Relaxed structures from a DFT study of Sn(NMe2)4 adsorbed on Si(111), with one CH3 on each top Si atom

They can include metastable forms and reference structures, such as a clean host or a free molecule. Learned potentials proposed many of the starting structures, and made any amorphous part.

A slab (C17H60N4Si54Sn), relaxed in r2SCAN+rVV10 with the first 27 atoms held:
136
Lattice="11.531 0 0 -5.7655 9.9862 0 0 0 35" pbc="T T F"
H 1.919 1.111 5
H 5.762 1.111 5
H 9.606 1.111 5
H -0.003 4.44 5
H 3.841 4.44 5
H 7.684 4.44 5
H -1.925 7.769 5
H 1.919 7.769 5
H 5.762 7.769 5
Si 1.922 1.11 6.495
Si 5.766 1.11 6.495
Si 9.609 1.11 6.495
Si 0 4.438 6.495
Si 3.844 4.438 6.495
Si 7.687 4.438 6.495
Si -1.922 7.767 6.495
Si 1.922 7.767 6.495
Si 5.766 7.767 6.495
Si 0 0 7.28
Si 3.844 0 7.28
Si 7.687 0 7.28
Si -1.922 3.329 7.28
Si 1.922 3.329 7.28
Si 5.766 3.329 7.28
Si -3.844 6.657 7.28
Si 0 6.657 7.28
Si 3.844 6.657 7.28
Si 0 0 9.629
Si 3.843 0.001 9.629
Si 7.686 0.001 9.629
Si -1.922 3.33 9.629
Si 1.922 3.329 9.628
Si 5.765 3.33 9.628
Si -3.844 6.658 9.629
Si -0.001 6.658 9.629
Si 3.843 6.657 9.628
Si 0 2.22 10.413
Si 3.845 2.22 10.413
Si 7.688 2.22 10.413
Si -1.922 5.549 10.418
Si 1.921 5.547 10.414
Si 5.766 5.548 10.415
Si -3.843 8.877 10.414
Si -0.001 8.877 10.415
Si 3.843 8.876 10.41
Si 0.001 2.221 12.762
Si 3.844 2.221 12.763
Si 7.688 2.221 12.762
Si -1.922 5.548 12.77
Si 5.766 5.548 12.765
Si 1.92 5.55 12.764
Si -3.843 8.876 12.764
Si -0.001 8.877 12.765
Si 3.843 8.877 12.758
Si 9.61 1.109 13.546
Si 1.923 1.11 13.551
Si 5.767 1.111 13.552
Si 0.001 4.438 13.558
Si 3.843 4.439 13.553
Si 7.687 4.438 13.56
Si -1.922 7.768 13.559
Si 1.923 7.77 13.554
Si 5.764 7.769 13.552
C 9.61 1.084 15.448
C 1.921 1.115 15.456
C 5.783 1.106 15.458
C 0 4.43 15.465
C 3.847 4.446 15.46
C 7.686 4.434 15.468
C 1.923 7.746 15.459
C -1.923 7.772 15.467
C 5.763 7.778 15.457
H 6.411 0.296 15.833
H 10.219 0.26 15.822
H 8.6 0.945 15.838
H 0.906 1.004 15.841
H 2.329 2.05 15.846
H 6.18 2.046 15.849
H 4.257 5.383 15.841
H 2.497 6.892 15.824
H 0.907 7.652 15.846
H 6.182 8.711 15.841
H 2.522 0.295 15.853
H 4.778 0.971 15.863
H 10.006 2.014 15.862
H 0.611 3.614 15.853
H 4.453 3.629 15.855
H 8.286 3.609 15.857
H -1.013 4.304 15.853
H 2.836 4.337 15.855
H 6.672 4.327 15.857
H 0.397 5.367 15.861
H 8.099 5.366 15.86
H -1.32 6.951 15.86
H 6.359 6.954 15.855
H -2.937 7.661 15.857
H 4.75 7.681 15.85
H -1.513 8.706 15.856
H 2.363 8.65 15.885
H 11.099 0.391 17.902
H 3.458 6.994 17.897
H 7.777 1.417 17.995
H 0.826 9.245 17.989
H -4.698 9.456 18.127
H 5.009 6.172 18.15
H 1.011 1.189 18.545
H 3.492 5.345 18.541
C 0.428 0.258 18.562
C 3.998 6.321 18.567
C 8.327 1.078 18.883
H 9.304 1.565 18.876
H 1.51 7.88 18.884
C 1.401 8.966 18.881
N 2.705 9.615 18.851
H 7.771 1.441 19.764
H 0.794 9.251 19.758
N 4.011 6.846 19.916
N 5.761 9.945 19.911
Sn 4.064 8.86 20.185
H -3.999 8.871 20.435
H 5.828 5.87 20.475
C 4.791 6.018 20.817
C -4.651 9.684 20.797
H 1.739 0.596 20.89
H 4.333 5.023 20.905
H 4.824 6.461 21.815
H -5.003 9.415 21.795
N 3.73 9.053 22.176
H 10.409 0.955 22.27
H 2.548 7.321 22.268
C 9.657 0.366 22.799
H 8.722 0.949 22.82
C 2.683 8.266 22.796
H 1.712 8.786 22.815
H 9.99 0.251 23.84
H 2.945 8.035 23.838

A slab (C17H60N4Si54Sn), relaxed in r2SCAN+rVV10 with the first 27 atoms held:
136
Lattice="11.531 0 0 -5.7655 9.9862 0 0 0 35" pbc="T T F"
H 1.919 1.111 5
H 5.762 1.111 5
H 9.606 1.111 5
H -0.003 4.44 5
H 3.841 4.44 5
H 7.684 4.44 5
H -1.925 7.769 5
H 1.919 7.769 5
H 5.762 7.769 5
Si 1.922 1.11 6.495
Si 5.766 1.11 6.495
Si 9.609 1.11 6.495
Si 0 4.438 6.495
Si 3.844 4.438 6.495
Si 7.687 4.438 6.495
Si -1.922 7.767 6.495
Si 1.922 7.767 6.495
Si 5.766 7.767 6.495
Si 0 0 7.28
Si 3.844 0 7.28
Si 7.687 0 7.28
Si -1.922 3.329 7.28
Si 1.922 3.329 7.28
Si 5.766 3.329 7.28
Si -3.844 6.657 7.28
Si 0 6.657 7.28
Si 3.844 6.657 7.28
Si 0.001 0 9.628
Si 3.844 0.002 9.629
Si 7.686 0.001 9.628
Si -1.922 3.33 9.629
Si 1.92 3.329 9.629
Si 5.765 3.329 9.629
Si -3.845 6.658 9.629
Si -0.001 6.658 9.629
Si 3.843 6.658 9.628
Si -0.001 2.218 10.414
Si 3.842 2.221 10.416
Si 7.688 2.22 10.415
Si -1.923 5.549 10.415
Si 1.922 5.548 10.413
Si 5.765 5.547 10.415
Si -3.841 8.877 10.414
Si 0 8.877 10.413
Si 3.844 8.878 10.411
Si -0.003 2.214 12.764
Si 3.839 2.221 12.767
Si 7.687 2.22 12.765
Si -1.925 5.548 12.765
Si 1.919 5.546 12.761
Si 5.763 5.546 12.765
Si -3.843 8.875 12.764
Si -0.002 8.877 12.763
Si 3.839 8.876 12.759
Si 5.763 1.111 13.549
Si -0.002 4.434 13.547
Si 5.762 7.767 13.545
Si 1.92 1.108 13.559
Si 9.607 1.106 13.56
Si 3.841 4.44 13.559
Si 7.686 4.439 13.558
Si -1.92 7.767 13.559
Si 1.92 7.765 13.55
C 5.783 7.78 15.448
C 1.922 1.11 15.466
C 5.774 1.113 15.454
C 9.608 1.106 15.468
C 0.009 4.443 15.451
C 7.69 4.443 15.466
C 3.84 4.451 15.467
C -1.904 7.771 15.466
C 1.944 7.781 15.453
H 6.389 0.295 15.833
H 6.179 2.048 15.844
H 0.62 3.628 15.843
H 0.421 5.381 15.825
H 2.577 6.985 15.848
H 6.397 6.963 15.832
H -1.495 8.708 15.85
H 2.343 8.726 15.825
H 6.207 8.716 15.817
H 2.531 0.293 15.857
H 10.191 0.271 15.861
H 0.91 0.994 15.858
H 4.766 0.989 15.856
H 8.592 1.018 15.858
H 2.328 2.046 15.854
H 10.038 2.031 15.859
H 4.457 3.642 15.864
H 8.292 3.621 15.857
H -0.999 4.333 15.855
H 2.829 4.325 15.857
H 6.677 4.336 15.859
H 4.233 5.394 15.852
H 8.104 5.376 15.852
H -1.289 6.955 15.852
H -2.911 7.653 15.869
H 0.942 7.653 15.869
H 4.781 7.677 15.869
H 1.954 5.856 17.889
H 2.001 9.655 17.917
H 5.401 6.478 18.003
H 5.428 8.958 18.022
H 0.211 6.011 18.179
H 0.253 9.473 18.158
H 6.809 1.026 18.529
H 1.029 4.475 18.5
C 1.145 5.566 18.564
C 1.171 9.922 18.575
H 4.132 5.63 18.9
C 4.765 6.519 18.897
N 3.952 7.728 18.868
C 4.786 8.921 18.91
H 4.169 9.823 18.916
H 5.434 6.465 19.772
H 5.45 8.958 19.79
N 1.445 5.96 19.926
N 1.445 9.506 19.936
Sn 2.405 7.732 20.21
H -0.606 6.064 20.522
H -0.615 9.371 20.493
C 0.36 5.634 20.834
C 0.34 9.807 20.828
H 5.961 0.908 20.892
H 0.227 4.544 20.884
H 0.58 5.992 21.841
H 0.547 9.437 21.834
N 2.815 7.728 22.196
H 2.987 5.637 22.277
H 2.96 9.82 22.292
C 3.352 6.524 22.798
H 4.454 6.495 22.787
C 3.336 8.935 22.807
H 4.438 8.979 22.796
H 3.039 6.451 23.849
H 3.022 8.995 23.858
